Relaxed point defects in GaTeInSe (P-6m2)

Each is one defect in a periodic cell, named by the atoms that it adds and removes. Nearby atoms may have rearranged, and its site needn't be the most stable one. Unless it was free, the lattice is the bulk crystal's, which may come from another functional.

In in place of one Te atom (Ga14In15Se14Te13, charge -3), loosely relaxed in r2SCAN+rVV10:
56
Lattice="8.089 7.0053 0 -2.0223 10.5079 0 0 0 16.9399" pbc="T T T"
Ga 2.089 5.817 1.196
Ga 6.098 5.885 1.201
Ga 4.055 9.338 1.204
Ga 6.099 12.842 1.151
Ga 0.334 2.193 1.417
Ga 0.021 9.669 1.418
Ga 1.802 12.664 1.397
Te 0.041 4.723 2.416
Te 4.13 4.674 2.425
Te 2.062 8.131 2.418
Te 6.104 8.221 2.426
Te 4.135 11.665 2.424
Te 6.078 15.153 2.405
In 0.069 11.675 3.15
Se 1.89 12.834 5.641
Se -0.046 9.406 5.684
Se -0.05 2.348 5.761
Se 1.991 5.836 5.829
Se 6.027 5.867 5.824
Se 3.975 9.356 5.817
Se 6.037 12.875 5.789
In 1.928 8.19 7.049
In -0.049 11.692 7.021
In 3.951 11.751 6.997
In 6.079 15.218 7.04
In 4.037 4.624 7.054
In -0.051 4.67 7.063
In 6.01 8.216 7.074
In -0.025 11.691 9.828
In 4.011 11.679 9.811
In -0.041 4.692 9.868
In 4.018 4.727 9.865
In 2.016 8.172 9.86
In 6.005 8.168 9.876
In 6.028 15.214 9.853
Se -0.033 2.333 11.1
Se -0.022 9.37 11.104
Se 1.98 12.859 11.089
Se 6.002 12.867 11.112
Se 1.965 5.846 11.162
Se 6.041 5.855 11.184
Se 4.005 9.377 11.155
Te 0.052 4.643 14.441
Te 4.104 4.656 14.442
Te 4.073 11.684 14.422
Te 2.038 8.198 14.47
Te 6.141 8.205 14.458
Te 0.048 11.688 14.461
Te 6.141 15.213 14.456
Ga 2.062 5.837 15.702
Ga 6.102 5.858 15.708
Ga 4.08 9.355 15.71
Ga 6.096 12.851 15.672
Ga 0.062 2.336 15.879
Ga 0.026 9.396 15.88
Ga 2.044 12.84 15.857

In in place of one Te atom (Ga14In15Se14Te13, charge +2, atomic moments summing to 0.5 μB), loosely relaxed in r2SCAN+rVV10:
56
Lattice="8.089 7.0053 0 -2.0223 10.5079 0 0 0 16.9399" pbc="T T T"
Ga 0.019 9.14 1.027
Ga 2.106 12.934 1.062
Ga 0.172 2.238 1.155
Ga 2.023 5.841 1.222
Ga 6.107 5.808 1.218
Ga 4.105 9.365 1.226
Ga 6.137 12.831 1.234
Te 0.071 4.599 2.51
Te 4.035 4.646 2.515
Te 6.17 8.139 2.482
Te 2.021 8.257 2.498
Te 4.013 11.732 2.49
Te 6.164 15.235 2.525
In -0.068 11.806 3.678
Se 6 5.844 5.763
Se 1.969 5.886 5.761
Se 4.021 9.368 5.755
Se 6.019 12.877 5.76
Se 0.005 2.334 5.86
Se -0.055 9.427 5.851
Se 1.917 12.837 5.86
In 2.016 8.21 7.047
In -0.038 4.748 7.053
In 3.975 4.729 7.061
In 6 8.158 7.054
In 4.038 11.678 7.052
In 5.986 15.194 7.058
In -0.044 11.69 7.275
In 1.985 8.197 9.847
In -0.042 4.707 9.854
In 3.999 4.705 9.858
In 6.024 8.195 9.857
In 4.005 11.696 9.852
In 6.016 15.205 9.857
In -0.046 11.701 10.037
Se 1.972 5.868 11.113
Se 6.017 5.867 11.116
Se -0.046 9.317 11.149
Se 3.996 9.365 11.11
Se 2.017 12.895 11.147
Se 6.015 12.868 11.107
Se -0.089 2.392 11.15
Te 0.036 11.678 14.291
Te 0.063 4.681 14.45
Te 4.087 4.706 14.433
Te 2.112 8.168 14.432
Te 6.095 15.152 14.423
Te 6.115 8.154 14.455
Te 4.123 11.672 14.455
Ga 0.039 9.382 15.543
Ga 0.076 2.316 15.645
Ga 2.014 12.833 15.56
Ga 6.111 5.824 15.726
Ga 2.059 5.859 15.729
Ga 4.103 9.346 15.734
Ga 6.128 12.843 15.733

In in place of one Te atom (Ga14In15Se14Te13, charge -2, atomic moments summing to 0.6 μB), loosely relaxed in r2SCAN+rVV10:
56
Lattice="8.089 7.0053 0 -2.0223 10.5079 0 0 0 16.9399" pbc="T T T"
Ga 2.075 5.792 1.207
Ga 6.08 5.765 1.214
Ga 4.111 9.323 1.202
Ga 0.158 9.834 1.211
Ga 6.176 12.881 1.169
Ga 0.323 2.02 1.346
Ga 1.822 12.431 1.27
Te 4.063 4.492 2.392
Te 0.05 4.607 2.398
Te 6.085 8.114 2.439
Te 2.053 8.179 2.386
Te 4.17 11.686 2.415
Te 6.224 15.273 2.362
In 0.051 11.732 3.283
Se -0.071 2.387 5.824
Se 1.966 5.877 5.816
Se 6.007 5.892 5.819
Se -0.062 9.429 5.764
Se 3.973 9.386 5.813
Se 1.941 12.898 5.794
Se 6.013 12.907 5.794
In -0.066 4.731 7.079
In 4.003 4.723 7.091
In 1.941 8.219 7.066
In 5.99 8.224 7.089
In -0.059 11.732 7.083
In 3.991 11.738 7.054
In 6.034 15.237 7.068
In -0.06 4.732 9.881
In 3.994 4.749 9.892
In 1.977 8.215 9.874
In 5.992 8.211 9.891
In -0.055 11.724 9.88
In 3.999 11.724 9.858
In 6.002 15.242 9.876
Se -0.065 2.385 11.126
Se -0.054 9.391 11.134
Se 1.965 12.896 11.119
Se 5.997 12.903 11.143
Se 1.95 5.887 11.165
Se 6.01 5.894 11.185
Se 3.978 9.405 11.153
Te 0.035 11.678 14.332
Te 6.129 8.142 14.439
Te 2.079 8.155 14.434
Te 4.113 11.652 14.421
Te 6.141 15.183 14.438
Te 0.061 4.62 14.452
Te 4.101 4.618 14.457
Ga 2.068 5.816 15.712
Ga 6.102 5.81 15.719
Ga 4.101 9.323 15.706
Ga 0.06 9.395 15.724
Ga 6.123 12.841 15.686
Ga 0.057 2.276 15.817
Ga 2.024 12.763 15.753

In in place of one Se atom (Ga14In15Se13Te14, charge +1), relaxed in r2SCAN+rVV10:
56
Lattice="8.089 7.0053 0 -2.0223 10.5079 0 0 0 16.9399" pbc="T T T"
Ga 0.182 2.269 1.044
Ga 6.259 5.686 1.225
Ga 0.162 9.162 1.18
Ga 4.131 9.295 1.235
Ga 2.252 12.823 1.18
Ga 2.216 5.758 1.251
Ga 6.193 12.74 1.257
Te 0.2 11.575 2.322
Te 6.281 8.117 2.405
Te 0.174 4.51 2.493
Te 4.238 4.596 2.541
Te 4.19 11.591 2.548
Te 6.257 15.074 2.542
Te 2.178 8.072 2.55
In 0.231 1.899 4.65
Se 5.846 12.951 5.817
Se 1.867 13.051 5.813
Se 1.65 5.714 5.889
Se 6 6.248 5.919
Se -0.131 9.423 5.852
Se 3.814 9.356 5.852
In 3.835 11.741 7.041
In -0.471 4.381 7.109
In 3.907 4.926 7.062
In 1.822 8.093 7.102
In -0.022 11.745 7.135
In 5.877 15.296 7.086
In 6.036 8.711 7.183
In 3.866 11.752 9.839
In -0.192 4.791 9.886
In 3.891 4.832 9.863
In 1.863 8.237 9.888
In 5.866 15.253 9.871
In 5.883 8.29 9.952
In -0.261 11.831 9.962
Se -0.185 9.444 11.083
Se 1.839 12.97 11.062
Se -0.192 2.466 11.248
Se 1.854 5.924 11.167
Se 5.903 5.932 11.174
Se 3.819 9.463 11.172
Se 5.835 12.942 11.154
Te 0.16 4.635 14.423
Te 6.197 8.081 14.443
Te 0.201 11.575 14.415
Te 4.198 4.605 14.454
Te 2.191 8.075 14.477
Te 4.228 11.588 14.467
Te 6.209 15.082 14.465
Ga 0.162 2.267 15.579
Ga 6.212 5.762 15.731
Ga 0.142 9.249 15.699
Ga 4.189 9.264 15.737
Ga 2.189 12.776 15.695
Ga 2.164 5.742 15.751
Ga 6.226 12.755 15.754

In in place of one Se atom (Ga14In15Se13Te14, charge +3), relaxed in r2SCAN+rVV10:
56
Lattice="8.089 7.0053 0 -2.0223 10.5079 0 0 0 16.9399" pbc="T T T"
Ga 0.012 2.348 1.044
Ga 2.116 5.849 1.291
Ga 6.127 5.784 1.291
Ga 0.014 9.247 1.288
Ga 3.999 9.392 1.281
Ga 6.016 12.828 1.301
Ga 2.078 12.907 1.293
Te 0.038 4.59 2.496
Te 6.155 8.22 2.47
Te -0.031 11.696 2.453
Te 4.106 4.689 2.61
Te 2.06 8.159 2.596
Te 4.04 11.672 2.612
Te 6.104 15.143 2.604
In 0.064 2.276 4.616
Se 1.928 5.773 5.75
Se 4.071 9.294 5.743
Se -0.043 9.383 5.728
Se 6.076 12.796 5.744
Se 1.965 12.873 5.745
Se 6.065 5.893 5.766
In 4.011 4.692 7.032
In 1.981 8.166 6.99
In 4.013 11.656 6.996
In 6.052 15.182 7.016
In 0.028 11.665 7.081
In -0.05 4.868 7.221
In 5.949 8.123 7.172
In 4.025 4.674 9.825
In 1.998 8.164 9.794
In 4.016 11.672 9.792
In 6.054 15.163 9.811
In -0.044 11.683 9.911
In -0.021 4.649 10.027
In 6.079 8.186 9.991
Se 6.056 5.809 11.092
Se 2.027 5.865 11.111
Se -0.019 9.322 11.069
Se 3.991 9.349 11.076
Se 2.005 12.844 11.071
Se 5.994 12.849 11.106
Se -0.002 2.323 11.221
Te 0.029 4.719 14.462
Te 4.074 4.669 14.547
Te 6.059 8.143 14.462
Te 2.051 8.168 14.542
Te 0.074 11.641 14.472
Te 4.072 11.678 14.535
Te 6.099 15.166 14.551
Ga 0.02 2.34 15.581
Ga 2.029 5.831 15.79
Ga 6.09 5.848 15.792
Ga 0.018 9.346 15.792
Ga 4.074 9.337 15.775
Ga 2.024 12.841 15.791
Ga 6.091 12.826 15.797

In in place of one Se atom (Ga14In15Se13Te14, charge -1), relaxed in r2SCAN+rVV10:
56
Lattice="8.089 7.0053 0 -2.0223 10.5079 0 0 0 16.9399" pbc="T T T"
Ga 0.025 2.331 1.235
Ga 0.024 9.332 1.24
Ga 4.064 9.329 1.249
Ga 2.05 12.838 1.243
Ga 6.083 12.835 1.249
Ga 2.044 5.83 1.251
Ga 6.096 5.826 1.252
Te 0.032 4.651 2.541
Te 4.08 4.659 2.519
Te 2.053 8.163 2.521
Te 6.114 8.17 2.537
Te 0.033 11.671 2.527
Te 4.08 11.661 2.52
Te 6.108 15.169 2.522
Se 3.824 9.425 5.743
Se 2.126 12.808 5.743
In -0.048 2.376 5.815
Se 5.922 5.73 5.776
Se 2.162 5.976 5.766
Se -0.011 9.133 5.782
Se 5.972 13.013 5.781
In 5.864 8.141 6.85
In 0.075 11.562 6.831
In 0.022 4.874 6.852
In 3.968 4.569 7.08
In 4.097 11.683 7.068
In 5.972 15.278 7.098
In 2.009 8.181 7.172
In -0.023 4.771 9.682
In 5.934 8.148 9.683
In 0.025 11.636 9.671
In 4.007 4.651 9.877
In 4.028 11.676 9.865
In 6.014 15.211 9.889
In 2.001 8.182 9.951
Se -0.05 2.344 10.853
Se 1.978 5.815 11.146
Se 5.999 5.875 11.131
Se -0.051 9.376 11.142
Se 1.975 12.81 11.116
Se 6.048 12.855 11.114
Se 4.034 9.363 11.168
Te 0.032 4.654 14.466
Te 4.078 4.663 14.492
Te 2.057 8.161 14.49
Te 6.11 8.165 14.466
Te 0.033 11.669 14.458
Te 4.081 11.663 14.487
Te 6.1 15.168 14.485
Ga 0.025 2.328 15.747
Ga 2.03 5.823 15.762
Ga 6.091 5.841 15.762
Ga 0.021 9.345 15.752
Ga 4.08 9.325 15.759
Ga 2.037 12.83 15.755
Ga 6.097 12.83 15.759

In in place of one Se atom (Ga14In15Se13Te14, charge -3), relaxed in r2SCAN+rVV10:
56
Lattice="8.089 7.0053 0 -2.0223 10.5079 0 0 0 16.9399" pbc="T T T"
Ga 0.02 2.326 1.206
Ga 2.034 5.83 1.186
Ga 6.077 5.819 1.155
Ga 0.03 9.337 1.171
Ga 4.058 9.325 1.201
Ga 2.056 12.828 1.166
Ga 6.091 12.847 1.173
Te 0.026 4.671 2.501
Te 4.081 4.656 2.458
Te 6.092 8.142 2.49
Te 2.044 8.159 2.484
Te 0.052 11.66 2.484
Te 4.084 11.673 2.469
Te 6.098 15.18 2.454
In -0.033 2.33 4.976
Se 5.989 5.817 5.923
Se 2.056 5.911 5.918
Se -0.017 9.271 5.916
Se 3.925 9.378 5.915
Se 2.014 12.807 5.905
Se 6.043 12.902 5.939
In 0.031 4.36 6.947
In 6.276 8.366 6.939
In -0.309 11.821 6.966
In 4.007 4.632 7.131
In 4.039 11.694 7.134
In 6.02 15.213 7.142
In 1.985 8.188 7.206
In -0.013 4.716 9.779
In 6 8.185 9.783
In -0.008 11.655 9.8
In 4.017 4.68 9.928
In 3.99 11.698 9.931
In 6.027 15.184 9.936
In 1.986 8.189 9.986
Se -0.041 2.349 11.102
Se 2.006 5.841 11.224
Se 6.026 5.853 11.203
Se -0.061 9.333 11.238
Se 3.997 9.382 11.226
Se 6.024 12.842 11.191
Se 1.974 12.866 11.216
Te 0.031 4.655 14.415
Te 4.077 4.662 14.37
Te 2.067 8.16 14.412
Te 6.095 8.177 14.422
Te 4.075 11.649 14.392
Te 0.029 11.673 14.411
Te 6.103 15.171 14.373
Ga 0.02 2.326 15.708
Ga 2.052 5.824 15.691
Ga 6.09 5.817 15.665
Ga 0.018 9.328 15.678
Ga 4.056 9.338 15.71
Ga 2.05 12.848 15.671
Ga 6.073 12.842 15.677

In in place of one Se atom (Ga14In15Se13Te14, charge +2, atomic moments summing to 0.6 μB), relaxed in r2SCAN+rVV10:
56
Lattice="8.089 7.0053 0 -2.0223 10.5079 0 0 0 16.9399" pbc="T T T"
Ga 0.153 2.276 1.037
Ga 6.256 5.69 1.243
Ga 0.148 9.163 1.216
Ga 2.236 12.831 1.217
Ga 2.219 5.762 1.26
Ga 4.122 9.3 1.251
Ga 6.162 12.743 1.265
Te 6.277 8.121 2.422
Te 0.152 11.596 2.355
Te 0.16 4.52 2.484
Te 4.232 4.604 2.561
Te 2.174 8.074 2.564
Te 4.172 11.591 2.567
Te 6.243 15.068 2.561
In 0.22 2.03 4.611
Se 3.871 9.368 5.814
Se -0.152 9.456 5.797
Se 5.886 12.92 5.798
Se 1.846 13.023 5.775
Se 1.68 5.753 5.854
Se 5.968 6.164 5.878
In 3.896 4.875 7.047
In 1.826 8.15 7.044
In 3.843 11.748 7.011
In -0.375 4.519 7.15
In 5.894 15.29 7.055
In 6.005 8.568 7.178
In -0.021 11.741 7.151
In 3.893 4.793 9.842
In 1.852 8.244 9.837
In 3.857 11.762 9.811
In 5.894 15.26 9.843
In -0.179 4.745 9.964
In 5.918 8.287 9.989
In -0.21 11.801 9.983
Se 1.866 5.933 11.129
Se 5.909 5.917 11.137
Se -0.17 9.419 11.098
Se 3.83 9.452 11.118
Se 5.846 12.935 11.117
Se 1.861 12.96 11.098
Se -0.165 2.439 11.264
Te 0.156 4.638 14.427
Te 6.181 8.075 14.441
Te 0.192 11.574 14.438
Te 4.192 4.605 14.481
Te 2.181 8.086 14.497
Te 4.211 11.595 14.49
Te 6.205 15.085 14.489
Ga 0.142 2.268 15.572
Ga 6.205 5.766 15.747
Ga 0.132 9.257 15.725
Ga 4.189 9.265 15.749
Ga 2.17 12.778 15.722
Ga 2.156 5.751 15.758
Ga 6.221 12.755 15.761

In in place of one Se atom (Ga14In15Se13Te14, charge -2, atomic moments summing to 0.6 μB), loosely relaxed in r2SCAN+rVV10:
56
Lattice="8.089 7.0053 0 -2.0223 10.5079 0 0 0 16.9399" pbc="T T T"
Ga 6.093 5.767 1.149
Ga 0.03 2.293 1.167
Ga 2.064 5.805 1.187
Ga 0.031 9.285 1.171
Ga 4.047 9.322 1.176
Ga 2.076 12.823 1.162
Ga 6.093 12.821 1.184
Te 6.083 8.113 2.424
Te 0.07 11.628 2.435
Te 0.042 4.628 2.473
Te 4.097 4.635 2.473
Te 2.057 8.135 2.481
Te 4.089 11.649 2.474
Te 6.105 15.15 2.476
In -0.064 2.222 4.927
Se 2.088 12.931 5.849
Se 1.912 5.806 5.936
Se 6.028 5.999 5.941
Se -0.048 9.411 5.934
Se 3.852 9.379 5.894
Se 6.074 12.87 5.955
In 6.152 8.547 7.04
In -0.191 11.996 6.986
In -0.062 4.253 7.11
In 4.025 4.745 7.105
In 4.011 11.714 7.126
In 6.013 15.24 7.115
In 1.901 8.153 7.163
In 0.008 11.678 9.81
In -0.024 4.681 9.894
In 4.022 4.695 9.904
In 1.972 8.18 9.946
In 6.022 8.219 9.854
In 3.988 11.704 9.922
In 6.031 15.194 9.908
Se -0.016 2.321 11.178
Se 2.01 5.849 11.214
Se 6.031 5.869 11.175
Se -0.056 9.347 11.201
Se 3.975 9.38 11.203
Se 1.985 12.889 11.202
Se 6.01 12.864 11.191
Te 0.045 4.648 14.41
Te 4.085 4.643 14.38
Te 2.069 8.137 14.409
Te 6.103 8.148 14.42
Te 0.047 11.644 14.411
Te 4.094 11.644 14.401
Te 6.118 15.146 14.383
Ga 0.033 2.312 15.677
Ga 2.063 5.806 15.692
Ga 6.103 5.792 15.663
Ga 0.029 9.306 15.68
Ga 4.063 9.321 15.689
Ga 2.06 12.826 15.671
Ga 6.095 12.821 15.687

Ga in place of one In atom (Ga15In13Se14Te14, charge -2), relaxed in r2SCAN+rVV10:
56
Lattice="8.089 7.0053 0 -2.0223 10.5079 0 0 0 16.9399" pbc="T T T"
Ga 0.014 2.288 1.209
Ga 2.05 5.783 1.22
Ga 6.086 5.78 1.22
Ga 0.028 9.28 1.221
Ga 4.078 9.279 1.214
Ga 2.054 12.794 1.195
Ga 6.09 12.79 1.204
Te 0.032 4.618 2.494
Te 4.08 4.606 2.504
Te 2.074 8.113 2.497
Te 6.104 8.114 2.505
Te 0.039 11.628 2.473
Te 4.082 11.619 2.487
Te 6.094 15.115 2.489
Se -0.043 9.136 5.544
Se -0.019 2.255 5.778
Se 1.986 5.74 5.869
Se 5.973 5.753 5.86
Se 3.99 9.314 5.863
Se 5.965 12.754 5.868
Se 1.774 12.658 5.961
In 1.899 8.139 7.017
In 6.09 15.163 7.009
In -0.042 4.531 7.099
In 6.066 8.13 7.058
Ga -0.25 11.316 7.122
In 3.91 11.653 7.143
In 3.944 4.488 7.169
In 2.023 1.901 9.691
In 1.897 8.338 9.809
In 6.065 8.282 9.847
In 6.145 15.396 9.8
In -0.021 4.7 9.882
In 4.047 4.671 9.946
In 4.03 11.817 9.939
Se -0.007 9.705 10.969
Se 1.986 5.96 11.069
Se 6.093 5.962 11.089
Se 3.973 9.398 11.063
Se 6.096 13.039 11.076
Se -0.24 2.492 11.304
Se 2.253 13.014 11.419
Te 0.052 4.634 14.449
Te 2.058 8.134 14.447
Te 6.104 8.12 14.449
Te 0.041 11.625 14.44
Te 4.1 11.615 14.44
Te 6.108 15.136 14.433
Te 4.091 4.646 14.451
Ga 0.026 2.292 15.718
Ga 2.058 5.801 15.736
Ga 6.105 5.797 15.735
Ga 0.023 9.293 15.729
Ga 4.078 9.292 15.729
Ga 2.059 12.8 15.702
Ga 6.097 12.803 15.715

Ga in place of one Te atom (Ga15In14Se14Te13, charge +1), relaxed in r2SCAN+rVV10:
56
Lattice="8.089 7.0053 0 -2.0223 10.5079 0 0 0 16.9399" pbc="T T T"
Ga -0.104 2.342 1.208
Ga 2.083 5.747 1.215
Ga 6.102 5.811 1.231
Ga 0.2 9.175 1.163
Ga 4.121 9.319 1.237
Ga 2.228 12.721 1.188
Ga 6.19 12.919 1.232
Ga -0.075 11.677 1.663
Te 4.071 4.517 2.505
Te 0.052 4.658 2.528
Te 2.117 8.123 2.534
Te 4.177 11.684 2.535
Te 6.18 15.3 2.535
Te 6.07 8.12 2.564
Se -0.009 2.334 5.8
Se 1.997 5.846 5.817
Se 6.036 5.838 5.812
Se -0.02 9.366 5.807
Se 4.021 9.351 5.818
Se 1.98 12.835 5.806
Se 6.044 12.854 5.818
In -0.019 4.668 7.075
In 4.02 4.664 7.074
In 1.999 8.185 7.078
In 6.056 8.179 7.066
In -0.022 11.683 7.104
In 4.019 11.689 7.076
In 6.052 15.193 7.073
In -0.023 4.676 9.867
In 4.02 4.669 9.865
In 1.997 8.182 9.868
In 6.044 8.18 9.858
In -0.021 11.681 9.892
In 4.017 11.686 9.868
In 6.049 15.187 9.865
Se -0.036 2.344 11.134
Se 1.996 5.845 11.127
Se 6.037 5.843 11.119
Se -0.028 9.342 11.144
Se 4.018 9.348 11.123
Se 1.997 12.852 11.146
Se 6.037 12.852 11.126
Te -0.009 4.725 14.41
Te 6.022 8.16 14.39
Te 4.051 4.663 14.481
Te 2.056 8.184 14.452
Te -0.069 11.719 14.473
Te 4.068 11.673 14.481
Te 6.052 15.2 14.454
Ga -0.159 2.419 15.719
Ga 2.004 5.846 15.726
Ga 6.049 5.871 15.738
Ga 4.063 9.333 15.746
Ga 0.001 9.36 15.658
Ga 1.99 12.817 15.683
Ga 6.076 12.884 15.737

Ga in place of one Te atom (Ga15In14Se14Te13, charge +3), relaxed in r2SCAN+rVV10:
56
Lattice="8.089 7.0053 0 -2.0223 10.5079 0 0 0 16.9399" pbc="T T T"
Ga 0.036 11.701 0.426
Ga -0.192 2.455 1.147
Ga 2.288 12.987 1.142
Ga 2.061 5.841 1.244
Ga 6.116 5.805 1.239
Ga 0.053 9.08 1.166
Ga 4.089 9.339 1.243
Ga 6.186 12.879 1.26
Te 6.145 8.135 2.548
Te 4.092 11.707 2.516
Te 0.1 4.63 2.584
Te 4.067 4.649 2.567
Te 2.063 8.223 2.579
Te 6.148 15.243 2.596
Se -0.041 2.326 5.864
Se 1.978 5.831 5.878
Se 6.022 5.82 5.88
Se -0.047 9.333 5.879
Se 4.002 9.332 5.879
Se 1.968 12.829 5.868
Se 6.019 12.834 5.885
In 4.003 4.649 7.142
In -0.04 4.654 7.14
In 1.981 8.166 7.142
In 6.036 8.162 7.135
In -0.044 11.668 7.141
In 3.995 11.67 7.145
In 6.031 15.168 7.15
In -0.048 4.662 9.942
In 3.991 4.655 9.944
In 1.972 8.174 9.944
In 6.026 8.173 9.937
In -0.047 11.672 9.937
In 3.987 11.673 9.953
In 6.022 15.177 9.953
Se -0.047 2.329 11.22
Se 1.964 5.838 11.208
Se 6.005 5.836 11.204
Se -0.051 9.345 11.224
Se 3.998 9.333 11.217
Se 1.96 12.834 11.234
Se 6.013 12.836 11.217
Te 0.061 4.749 14.377
Te 4.088 4.726 14.405
Te 6.069 8.135 14.388
Te 2.101 8.177 14.409
Te 4.162 11.648 14.441
Te 6.064 15.169 14.394
Te 0.025 11.696 14.55
Ga -0.147 2.463 15.604
Ga 0.025 9.21 15.611
Ga 2.187 12.919 15.585
Ga 6.1 5.836 15.745
Ga 2.059 5.863 15.743
Ga 4.089 9.321 15.745
Ga 6.136 12.876 15.746

Ga in place of one Te atom (Ga15In14Se14Te13, charge -3), loosely relaxed in r2SCAN+rVV10:
56
Lattice="8.089 7.0053 0 -2.0223 10.5079 0 0 0 16.9399" pbc="T T T"
Ga 2.255 5.811 1.224
Ga 6.278 5.899 1.221
Ga 4.24 9.346 1.247
Ga 6.277 12.857 1.204
Ga 2.132 12.776 1.305
Ga 0.409 2.284 1.526
Ga 0.222 9.551 1.571
Te 4.31 4.692 2.448
Te 0.212 4.757 2.515
Te 2.278 8.107 2.504
Te 6.266 8.204 2.514
Te 4.305 11.675 2.465
Te 6.22 15.16 2.494
Ga 0.331 11.757 2.567
Se 1.284 12.476 4.841
Se -0.348 2.317 5.825
Se 5.825 5.838 5.801
Se -0.227 9.172 5.807
Se 3.749 9.455 5.839
Se 5.839 12.836 5.797
Se 1.939 5.718 5.878
In -0.204 11.635 6.817
In 4.003 4.176 6.901
In 3.483 12.025 6.856
In -0.207 4.673 7.036
In 1.861 8.088 7.064
In 5.707 8.179 7.068
In 5.805 15.151 7.055
In 3.855 4.722 9.719
In 3.857 11.645 9.69
In -0.1 11.73 9.652
In -0.201 4.724 9.828
In 5.836 8.16 9.849
In 5.859 15.198 9.839
In 1.866 8.156 9.856
Se -0.146 2.322 10.968
Se -0.179 9.416 11
Se 1.835 12.853 11.036
Se 1.817 5.838 11.135
Se 5.882 5.85 11.137
Se 3.85 9.35 11.146
Se 5.846 12.861 11.09
Te 4.289 4.689 14.445
Te 4.281 11.679 14.441
Te 0.234 4.627 14.514
Te 6.339 8.227 14.535
Te 6.352 15.231 14.533
Te 2.194 8.218 14.554
Te 0.227 11.683 14.573
Ga 2.248 5.836 15.739
Ga 6.289 5.862 15.739
Ga 6.284 12.859 15.725
Ga 4.259 9.362 15.76
Ga 2.286 12.878 15.814
Ga 0.251 2.345 15.985
Ga 0.213 9.407 16.022

Ga in place of one Te atom (Ga15In14Se14Te13, charge +2, atomic moments summing to 0.5 μB), relaxed in r2SCAN+rVV10:
56
Lattice="8.089 7.0053 0 -2.0223 10.5079 0 0 0 16.9399" pbc="T T T"
Ga 0.035 11.667 0.64
Ga -0.093 2.459 1.146
Ga 2.086 5.833 1.24
Ga 6.164 5.84 1.238
Ga 0.143 9.117 1.173
Ga 2.305 12.948 1.203
Ga 6.226 12.922 1.247
Ga 4.147 9.32 1.252
Te 4.156 11.697 2.514
Te 0.107 4.664 2.57
Te 4.111 4.655 2.55
Te 2.124 8.185 2.578
Te 6.187 8.154 2.557
Te 6.186 15.259 2.576
Se 1.962 12.835 5.847
Se -0.041 2.333 5.855
Se 1.974 5.84 5.872
Se 6.018 5.833 5.874
Se -0.046 9.346 5.865
Se 4 9.339 5.867
Se 6.018 12.845 5.869
In -0.045 4.662 7.126
In 3.998 4.655 7.124
In 1.978 8.178 7.131
In 6.031 8.174 7.125
In -0.045 11.676 7.132
In 3.992 11.68 7.12
In 6.029 15.179 7.134
In -0.051 4.661 9.921
In 3.99 4.652 9.919
In 1.969 8.181 9.927
In 6.025 8.179 9.92
In -0.047 11.676 9.925
In 3.979 11.684 9.917
In 6.023 15.179 9.93
Se -0.048 2.331 11.2
Se 1.967 5.839 11.175
Se 6.003 5.837 11.172
Se -0.055 9.348 11.204
Se 3.996 9.349 11.178
Se 1.959 12.837 11.21
Se 6.006 12.835 11.181
Te 0.027 4.763 14.349
Te 2.102 8.15 14.39
Te 6.02 8.136 14.357
Te 6.026 15.162 14.361
Te 4.073 4.682 14.467
Te 4.11 11.647 14.497
Te -0.052 11.653 14.713
Ga -0.263 2.51 15.646
Ga 2.024 5.847 15.739
Ga 6.101 5.856 15.741
Ga 0.008 9.094 15.654
Ga 2.103 12.872 15.652
Ga 6.117 12.892 15.734
Ga 4.064 9.298 15.755

Ga in place of one Te atom (Ga15In14Se14Te13, charge -2, atomic moments summing to 0.6 μB), loosely relaxed in r2SCAN+rVV10:
56
Lattice="8.089 7.0053 0 -2.0223 10.5079 0 0 0 16.9399" pbc="T T T"
Ga 2.225 5.835 1.231
Ga 6.286 5.867 1.223
Ga 6.311 12.913 1.21
Ga 4.248 9.345 1.256
Ga 2.22 12.73 1.278
Ga 0.294 9.604 1.432
Ga 0.363 2.26 1.531
Te 4.27 4.65 2.435
Te 0.201 4.749 2.528
Te 2.262 8.148 2.526
Te 6.237 8.167 2.538
Te 4.337 11.697 2.49
Te 6.292 15.238 2.489
Ga 0.311 11.804 2.621
Se 1.373 12.557 4.925
Se -0.327 2.313 5.819
Se 5.812 5.818 5.799
Se -0.218 9.217 5.797
Se 3.766 9.446 5.839
Se 5.836 12.845 5.794
Se 1.916 5.738 5.869
In -0.19 11.657 6.85
In 3.956 4.221 6.917
In 3.52 11.983 6.887
In -0.217 4.672 7.035
In 5.816 15.164 7.044
In 1.854 8.106 7.059
In 5.727 8.167 7.06
In 3.853 4.68 9.749
In -0.106 11.724 9.683
In 3.856 11.655 9.727
In -0.205 4.709 9.827
In 1.86 8.156 9.85
In 5.841 8.154 9.843
In 5.864 15.193 9.831
Se -0.154 2.316 10.983
Se -0.183 9.404 11.008
Se 1.821 5.83 11.118
Se 5.875 5.836 11.119
Se 3.85 9.343 11.135
Se 1.834 12.841 11.069
Se 5.855 12.862 11.093
Te 0.213 4.613 14.529
Te 4.265 4.666 14.49
Te 2.215 8.198 14.512
Te 6.33 8.217 14.539
Te 0.187 11.687 14.516
Te 4.27 11.672 14.465
Te 6.333 15.218 14.502
Ga 2.217 5.844 15.746
Ga 6.284 5.852 15.738
Ga 6.274 12.868 15.731
Ga 4.253 9.347 15.766
Ga 2.226 12.822 15.771
Ga 0.221 9.394 15.908
Ga 0.238 2.327 15.985
